Relaxed structures: amorphous Si58Zn33Sr9 oxide

A learned potential made each cell by melting and quenching, and DFT then relaxed it at 0 K.

A cell of the glass, with its volume free (O62Si23Sr3Zn13), relaxed in r2SCAN+rVV10:
101
Lattice="11.2051 0 0 0 11.2051 0 0 0 11.2051" pbc="T T T"
O 9.018 2.139 0.323
O 9.024 8.041 0.43
Si 10.969 10.763 0.359
O 0.11 3.44 0.504
Si 8.924 6.432 0.528
O 9.307 10.626 0.684
O 10.425 5.875 0.786
O 4.626 2.657 0.889
Si 8.248 9.394 0.857
Si 4.28 9.527 1.237
O 4.416 11.14 1.412
Si 10.82 4.506 1.628
O 7.876 6.074 1.692
Zn 8.513 1.111 1.782
Si 5.041 1.415 1.848
O 2.888 9.04 1.886
O 0.336 10.947 1.866
O 6.628 1.23 2.068
O 5.398 8.665 2.054
O 9.409 4.05 2.357
O 7.787 9.476 2.417
O 0.717 4.647 2.767
Si 8.12 4.953 2.858
O 6.835 4.071 3.151
Si 2.386 8.281 3.232
Si 6.393 9.171 3.23
O 4.43 1.866 3.282
O 2.621 6.71 3.331
O 0.843 8.809 3.385
Si 0.636 10.442 3.373
O 8.758 1.354 3.716
Zn 6.977 2.232 3.777
O 1.913 -0.001 3.995
Zn 3.814 0.194 4.001
O 5.659 10.38 4.01
Sr 4.459 4.315 4.073
O 8.624 5.837 4.117
Zn 0.339 3.558 4.313
Zn 1.357 5.882 4.428
O 6.675 8.039 4.359
O 10.573 10.725 4.383
O 3.14 8.915 4.574
Si 9.876 0.956 4.805
O 11.127 1.935 5.003
O 2.128 4.021 5.1
O 10.969 5.288 5.303
O 6.238 2.708 5.529
O 5.858 5.777 5.496
Si 9.459 5.824 5.489
Si 6.182 7.299 5.725
O 4.318 0.601 5.925
Zn 5.437 10.076 5.94
O 9.604 7.366 6.043
Si 3.201 8.391 6.11
O 4.854 8.206 6.249
O 9.285 0.869 6.329
O 2.268 7.08 6.318
O 6.767 0.224 6.402
Sr 1.512 0.437 6.352
Si 5.61 1.498 6.419
Zn 6.822 4.446 6.589
O 8.726 4.883 6.592
Si 2.498 3.861 6.684
O 4.061 4.225 6.734
O 7.194 7.597 6.942
O 8.701 9.707 7.006
Si 8.215 0.023 7.2
Si 8.721 8.1 7.204
O 2.779 9.547 7.151
O 2.189 2.416 7.35
O 1.629 4.931 7.62
O 5.444 1.964 7.911
Si 2.06 6.504 7.915
Zn 4.49 5.071 8.427
O 6.497 5.088 8.486
Sr 10.311 5.162 8.472
O 3.482 6.691 8.607
O 0.766 7.088 8.634
O 9.283 7.716 8.648
O 7.964 0.513 8.698
Zn 3.521 2.062 8.723
O 5.708 9.645 8.751
Zn 3.673 9.952 8.793
Zn 5.843 0.547 9.29
O 10.008 2.946 9.372
Zn 10.852 8.353 9.501
O 3.854 0.409 9.571
Zn 8.18 2.19 9.672
O 4.094 3.63 9.725
Si 6.775 5.713 9.943
O 6.267 7.252 10.072
Si 5.903 8.818 10.124
O 6.4 2.203 10.318
O 8.385 5.731 10.345
O 0.295 9.541 10.717
O 0.026 0.949 10.764
Si 10.456 2.381 10.829
Si 5.296 3.31 10.764
O 4.441 9.037 10.893
O 6.027 4.761 11.039
O 7.006 9.611 11.049

A cell of the glass, with its volume free (O61Si22Sr4Zn13), relaxed in r2SCAN+rVV10:
100
Lattice="11.0044 0 0 0 11.0044 0 0 0 11.0044" pbc="T T T"
Zn 5.326 6.478 0.001
O 7.63 0.622 0.106
Zn 6.803 2.342 0.073
O 10.19 2.24 0.217
O 3.488 6.962 0.508
O 2.226 9.233 0.72
Si 7.155 10.223 0.748
Zn 1.088 2.122 0.819
Si 9.629 3.629 0.775
O 10.899 10.333 0.762
O 0.903 7.031 0.906
Sr 9.284 6.996 0.954
O 3.527 3.871 1.148
Zn 1.145 5.13 1.116
O 8.054 3.437 1.241
O 8.514 9.419 1.327
O 6.733 6.538 1.379
Si 2.339 7.726 1.39
Si 9.85 10.117 1.937
O 6.033 10.343 1.852
O 10.463 4.308 1.964
O 9.517 0.571 2.498
O 6.119 2.428 2.526
Zn 5.226 0.746 2.73
O 1.478 2.011 2.665
Si 3.567 4.435 2.684
Si 7.404 3.288 2.758
O 2.127 5.154 2.818
Si 6.318 6.025 2.843
O 4.798 5.464 2.924
O 2.539 7.909 2.988
O 10.375 9.105 3.079
O 7.306 4.795 3.327
O 9.883 6.527 3.354
O 3.553 0.547 3.598
O 8.691 2.734 3.623
O 3.666 3.195 3.704
Si 2.649 1.9 3.758
Zn 9.883 4.658 3.83
Si 8.999 1.162 3.882
O 6.582 7.129 3.989
O 7.534 0.567 4.238
Zn 1.751 6.491 4.19
Si 10.208 7.876 4.187
Sr 2.338 9.659 4.716
O 10.072 0.78 5.02
O 0.566 7.844 5.016
O 8.873 8.175 5.096
Si 7.274 7.942 5.178
O 6.528 9.377 5.164
O 2.075 1.874 5.316
O 10.208 3.832 5.518
Si 7.018 10.853 5.586
O 1.771 5.203 5.703
Zn 1.002 3.396 5.934
O 5.706 0.586 6.163
O 7.717 3.503 6.488
Si 9.753 0.429 6.601
O 6.913 7.295 6.639
O 3.948 9.542 6.634
O 8.256 10.793 6.617
Si 9.256 3.394 6.786
O 3.869 4.101 6.853
Si 2.851 5.362 6.899
O 3.515 6.816 6.877
Zn 3.117 2.28 6.997
Zn 5.06 7.872 7.071
O 10.841 10.326 7.098
O 9.744 1.881 7.313
Si 4.809 10.755 7.266
O 1.391 2.914 7.892
Sr 6.001 4.222 7.889
O 3.965 0.911 8.018
Zn 8.331 7.284 7.994
O 9.764 4.332 8.055
O 5.952 9.999 8.2
O 2.088 5.358 8.428
O 9.904 8.117 8.493
Si 10.457 9.627 8.58
O 7.729 5.744 8.962
Si 1.833 3.867 9.124
O 5.219 7.595 9.159
O 9.458 10.658 9.22
Si 8.704 4.502 9.274
Sr 2.625 7.702 9.264
O 7.927 3.066 9.503
O 3.328 3.306 9.524
O 0.892 9.548 9.453
Si 5.492 9.163 9.553
Zn 9.087 1.319 9.878
Zn 3.742 0.698 10.006
O 4.093 9.812 9.963
O 5.437 4.586 10.422
O 1.124 3.93 10.576
O 6.722 9.148 10.591
O 1.91 0.696 10.74
O 9.5 4.847 10.667
Si 4.318 3.502 10.796
O 4.932 1.99 10.9
Si 1.265 10.228 10.923

A cell of the glass, with its volume free (O62Si23Sr3Zn13), relaxed in r2SCAN+rVV10:
101
Lattice="11.1048 0 0 0 11.1048 0 0 0 11.1048" pbc="T T T"
O 9.83 10.205 0.12
O 4.163 5.283 0.206
Sr 0.515 8.603 0.185
Zn 4.219 7.369 0.475
O 0.175 2.337 0.605
Si 1.813 2.473 0.647
Si 9.967 3.286 0.63
O 10.239 4.861 0.567
Zn 6.385 5.54 0.593
Zn 5.571 10.382 0.685
Si 8.422 10.676 0.763
O 7.274 9.554 1.021
O 2.168 3.982 1.178
O 2.693 7.743 1.4
Si 3.648 4.537 1.559
O 2.392 1.533 1.818
O 4.724 3.33 1.778
O 8.996 2.967 1.859
Zn 2.302 10.733 1.874
O 7.391 6.327 1.989
O 8.801 0.347 2.144
O 4.358 10.349 2.161
O 6.636 1.643 2.508
O 1.146 9.341 2.561
Si 8.265 1.765 2.656
O 5.49 7.977 2.688
O 3.652 5.416 2.893
Si 2.162 8.131 2.915
Si 5.541 2.741 3.046
Si 6.826 7.153 3.215
Si 4.734 9.274 3.322
Zn 2.399 2.38 3.632
O 1.578 6.799 3.644
O 6.531 3.833 3.7
O 7.781 8.341 3.841
O 3.342 8.728 3.913
O 4.427 2.076 4.041
O 1.659 4.128 4.061
Si 2.507 5.511 4.112
O 8.713 2.054 4.196
O 0.872 1.378 4.309
O 5.76 9.96 4.434
O 6.443 6.26 4.526
Si 7.296 9.46 4.891
O 8.319 10.709 4.877
Si 6.913 4.771 4.98
Zn 5.177 0.988 5.404
Sr 10.738 3.565 5.362
Si 8.281 1.121 5.461
O 8.437 4.765 5.525
O 3.229 5.761 5.493
O 2.695 0.043 5.714
Si 1.243 0.797 5.74
O 6.889 1.429 6.136
O 5.948 4.136 6.146
O 7.221 8.958 6.423
O 0.228 10.752 6.376
O 9.459 1.42 6.562
O 1.313 2.064 6.768
O 4.864 0.058 7.041
O 3.365 8.938 7.012
Si 3.408 10.538 7.033
Zn 3.595 5.051 7.122
Zn 8.936 5.841 7.113
O 10.854 5.177 7.228
Si 10.216 0.211 7.391
O 9.276 7.635 7.576
Si 6.208 4.252 7.744
Si 8.251 8.817 7.705
O 1.565 7.165 7.785
O 9.012 10.308 7.842
O 6.861 5.704 7.991
Si 2.993 7.828 8.122
Si 0.868 5.743 8.223
O 4.154 6.731 8.25
O 4.742 3.913 8.349
O 7.345 3.184 8.393
O 2.083 4.668 8.437
O 2.663 11.018 8.453
Sr 6.572 0.5 8.622
Zn 1.574 1.806 8.62
O 10.9 0.818 8.727
Zn 5.953 7.207 8.786
O 7.217 8.78 8.973
O 8.932 5.146 9.415
O 2.916 8.645 9.579
O 0.275 6.147 9.72
Si 8.036 3.805 9.75
Zn 3.44 4.197 9.784
Si 3.101 10.282 9.894
Zn 9.772 0.777 10.198
O 2.413 2.437 10.23
O 4.66 10.642 10.161
O 9.262 2.816 10.304
Si 9.947 5.914 10.444
O 7.801 0.585 10.739
O 5.894 7.248 10.77
O 6.945 3.998 10.864
Zn 7.678 8.057 10.92
O 9.423 7.317 10.97
O 2.017 10.603 11.01

A cell of the glass, with its volume free (O60Si22Sr4Zn12), relaxed in r2SCAN+rVV10:
98
Lattice="11.0124 0 0 0 11.0124 0 0 0 11.0124" pbc="T T T"
O 6.801 2.022 0.488
O 1.315 6.587 0.467
O 5.276 8.308 0.605
Zn 9.622 4.228 0.65
O 8.762 8.481 0.682
O 5.758 5.833 0.911
O 5.134 10.964 0.866
Sr 3.206 5.035 0.995
Zn 2.201 8.107 1.145
O 8.351 5.525 1.154
Si 5.66 1.358 1.43
O 4.344 2.362 1.536
Zn 0.992 0.113 1.575
O 10.233 3.166 1.994
Si 7.035 5.872 1.955
O 0.878 9.102 2.019
O 1.826 2.898 2.076
Si 8.261 8.56 2.175
O 3.327 7.138 2.349
O 2.714 0.387 2.546
Si 3.054 1.931 2.478
O 7.686 10.062 2.461
O 7.223 7.371 2.614
Si 0.464 3.371 2.945
O 10.57 10.988 2.932
O 6.084 0.995 2.981
O 6.597 4.84 3.124
Si 10.854 9.41 3.178
O 0.971 4.893 3.312
O 9.528 8.418 3.258
Si 7.291 0.064 3.667
Si 3.476 7.284 3.934
O 3.495 2.301 3.999
O 8.276 1.02 4.425
O 0.258 2.624 4.386
O 4.695 6.291 4.352
Zn 10.125 1.089 4.459
Si 5.882 5.236 4.519
O 3.743 8.705 4.614
Sr 4.141 10.968 4.607
O 2.102 6.765 4.696
O 0.344 9.19 4.712
Si 1.44 5.314 4.832
O 6.601 10.06 4.789
O 5.17 3.917 5.099
Si 3.747 3.207 5.31
O 2.548 4.271 5.414
O 7.065 5.903 5.418
Sr 9.729 7.21 5.585
O 0.137 5.3 5.782
Si 0.551 9.965 6.14
O 10.551 0.209 6.308
Zn 10.876 3.404 6.277
O 2.118 10.402 6.289
Si 6.708 9.687 6.399
O 3.886 2.138 6.533
Zn 3.483 8.772 6.564
O 7.286 8.113 6.654
O 5.143 9.964 6.841
Si 6.995 6.501 6.945
O 6.727 3.621 7.107
O 0.191 8.649 7.065
O 7.727 10.589 7.22
Zn 2.208 1.11 7.279
O 9.258 3.074 7.309
Zn 8.916 1.091 7.451
O 1.098 2.574 7.455
O 5.579 6.304 7.589
O 3.184 7.327 7.65
O 8.251 5.679 7.653
Zn 5.064 3.248 7.836
Si 8.038 4.005 7.897
O 3.722 4.641 8.128
Si 4.117 6.224 8.286
Zn 4.971 0.21 8.409
Zn 1.996 3.804 8.446
Si 0.201 8.231 8.668
O 3.02 0.217 8.816
O 0.871 6.763 8.854
O 5.681 1.891 9.127
O 9.688 8.137 9.097
O 1.07 9.419 9.337
O 8.261 1.073 9.409
O 7.757 3.638 9.514
O 5.532 9.828 9.578
Sr 7.981 9.671 9.684
Si 7.142 2.128 9.867
O 4.357 6.472 9.911
O 7.007 7.17 9.889
Si 2.089 10.523 9.947
O 1.694 4.509 10.126
Si 0.748 5.824 10.194
O 10.193 5.382 10.276
Zn 8.869 6.854 10.493
Si 5.685 6.981 10.739
O 1.316 0.574 10.831
O 3.119 9.559 10.892
Si 4.773 9.691 10.967

A cell of the glass, with its volume free (O60Si22Sr3Zn13), relaxed in r2SCAN+rVV10:
98
Lattice="11.1337 0 0 0 11.1337 0 0 0 11.1337" pbc="T T T"
O 8.041 1.105 0.211
O 8.684 8.069 0.579
Si 10.222 8.727 0.6
Si 5.241 6.58 0.719
O 0.186 7.538 0.708
Zn 5.674 9.768 0.828
O 1.346 10.861 0.932
O 1.323 2.337 0.952
Sr 0.994 5.179 0.966
Si 2.629 9.893 0.979
O 4.004 10.792 1.139
O 6.554 5.902 1.395
Si 0.843 1.022 1.78
O 10.376 1.071 1.894
O 4.181 6.977 1.9
O 2.348 8.797 2.147
O 10.152 9.324 2.174
Zn 8.306 8.633 2.456
O 6.733 9.745 2.473
Zn 11.042 7.553 2.736
Zn 9.127 2.141 2.811
O 2.303 4.97 2.884
O 10.519 5.696 2.916
Si 6.607 5.481 2.95
Si 3.522 8.006 2.957
O 7.332 1.981 3.066
O 1.562 0.879 3.219
O 5.508 4.329 3.165
O 8.05 4.975 3.375
O 4.408 9.256 3.43
O 3.826 2.297 3.56
O 6.248 6.83 3.792
Si 5.806 9.922 3.806
Si 9.555 4.988 3.98
O 9.911 3.39 4.14
O 5.604 0.316 4.209
Si 2.448 1.766 4.219
Si 4.782 3.438 4.269
O 3.004 7.351 4.323
O 8.543 8.063 4.317
Si 6.771 1.446 4.444
Si 2.271 4.607 4.405
O 0.441 8.089 4.466
O 1.567 3.096 4.643
Si 7.089 7.676 4.906
Sr 10.089 10.095 4.999
O 3.757 4.351 5.136
O 6.358 9.127 5.116
O 5.868 2.647 5.218
Si 1.617 7.258 5.16
O 7.927 0.792 5.39
O 1.433 5.638 5.371
O 9.492 5.631 5.49
O 2.669 0.848 5.561
Zn 10.787 2.955 5.81
O 0.02 1.072 6.056
O 6.876 6.84 6.25
O 1.749 7.95 6.621
Si 1.47 1.097 6.765
Zn 7.174 0.464 7.065
Si 9.81 5.562 7.088
Zn 3.563 10.452 7.057
O 10.701 4.215 7.305
O 10.631 9.461 7.315
O 1.906 2.49 7.393
O 5.324 11.119 7.387
O 10.732 6.799 7.612
Si 0.426 8.184 7.573
O 1.815 10.978 7.727
Si 7.034 6.624 7.833
O 8.396 5.705 7.948
Sr 4.36 2.332 8.049
Zn 1.451 4.167 8.206
O 3.89 9.02 8.315
O 3.471 4.484 8.505
O 5.696 5.927 8.46
O 7.156 8.115 8.498
Zn 5.753 9.574 8.55
O 7.909 0.815 8.706
O 1.204 8.517 8.984
Zn 0.217 10.534 8.972
Si 4.259 5.656 9.234
Si 2.802 8.383 9.319
O 3.136 6.826 9.374
O 0.179 1.188 9.921
O 2.83 1.782 9.998
O 0.998 3.804 10.043
Si 7.094 0.766 10.101
O 5.706 1.636 10.069
Zn 7.499 8.381 10.346
O 6.549 10.288 10.267
Si 1.333 2.261 10.392
O 10.285 9.849 10.559
O 2.882 9.114 10.742
O 4.647 5.466 10.824
Zn 9.795 0.595 11.061
Zn 4.211 1.153 11.09
O 5.672 7.958 11.129

A cell of the glass, with its volume free (O63Si23Sr4Zn13), relaxed in r2SCAN+rVV10:
103
Lattice="11.3683 0 0 0 11.3683 0 0 0 11.3683" pbc="T T T"
Zn 4.429 1.254 0.131
O 10.666 9.195 0.223
O 2.61 2.26 0.264
Si 1.328 5.335 0.322
Si 2.362 10.205 0.432
O 2.253 6.618 0.493
O 6.329 11.075 0.608
O 8.676 6.773 0.966
O 3.314 11.275 1.145
Si 10.154 6.161 1.206
O 6.387 8.049 1.417
O 1.603 9.182 1.534
Si -0.001 8.879 1.645
O 5.428 1.849 1.743
O 1.367 4.448 1.654
Si 6.495 0.62 1.911
Zn 2.234 1.444 1.998
Sr 3.959 7.534 1.99
O 9.973 4.881 2.137
Si 7.565 7.223 2.106
O 10.992 7.326 2.059
O 8.03 1.181 2.208
O 0.782 0.467 2.523
O 4.594 5.268 2.644
Zn 4.566 3.232 2.703
O 10.687 9.699 2.852
O 7.075 5.95 3.013
O 2.741 2.901 3.223
Si 1.678 4.143 3.239
O 8.314 8.14 3.263
O 6.146 11.189 3.326
Si 8.769 1.56 3.6
Si 10.152 4.286 3.626
Si 11.268 11.076 3.561
O 9.069 3.121 3.741
Si 5.787 5.236 3.726
O 0.232 3.572 3.81
O 9.991 0.595 4.002
Zn 9.94 7.494 3.979
O 5.999 3.662 4.069
O 1.992 5.461 4.09
O 5.02 8.651 4.056
Zn 6.941 8.65 4.546
O 9.999 5.539 4.658
Si 6.588 0.161 4.84
O 7.721 1.317 4.822
O 2.524 8.545 4.882
O 0.613 10.47 4.91
O 0.095 7.79 5.013
O 5.437 5.905 5.178
Si 4.043 8.932 5.286
Zn 0.68 5.853 5.381
Si 1.058 9.006 5.452
O 5.461 1.067 5.637
Zn 6.468 2.935 5.735
O 7.055 10.245 5.655
O 3.869 10.425 5.919
O 7.272 7.49 6.184
Si 5.812 6.848 6.431
O 4.629 8.016 6.544
O 8.029 3.499 6.605
Si 4.345 0.417 6.668
O 3.199 1.568 6.721
Sr 9.082 5.826 7.029
O 1.101 9.051 7.074
O 0.177 5.367 7.181
O 2.398 4.024 7.313
O 9.992 8.003 7.578
Si 3.45 2.875 7.661
O 5.098 3.18 7.698
Sr 8.431 9.919 7.717
Zn 0.356 3.594 7.901
O 5.812 6.077 7.853
Si 8.286 2.704 7.987
O 4.936 0.076 8.095
O 7.965 1.121 8.129
Zn 1.847 5.81 8.155
Si 0.016 8.489 8.196
O 9.849 3.005 8.393
Sr 4.569 9.201 8.789
O 3.449 6.588 8.916
O 10.943 9.845 9.046
O 7.361 3.549 9.068
O 0.863 7.442 9.092
O 3.26 2.508 9.226
Si 5.764 3.322 9.27
Si 5.003 6.178 9.313
Zn 6.538 0.405 9.385
O 0.738 2.376 9.464
O 6.835 9.871 9.499
Zn 10.325 1.746 9.743
O 5.114 4.66 9.925
O 5.65 1.97 10.158
O 5.534 7.381 10.196
Si 2.07 2.854 10.258
Zn 2.361 7.633 10.265
O 1.814 4.486 10.376
Si 11.002 10.434 10.564
O 9.945 0.25 10.681
O 3.26 9.228 10.866
O 1.171 10.874 10.903
Zn 6.56 9.19 11.254
O 11.117 5.749 11.351
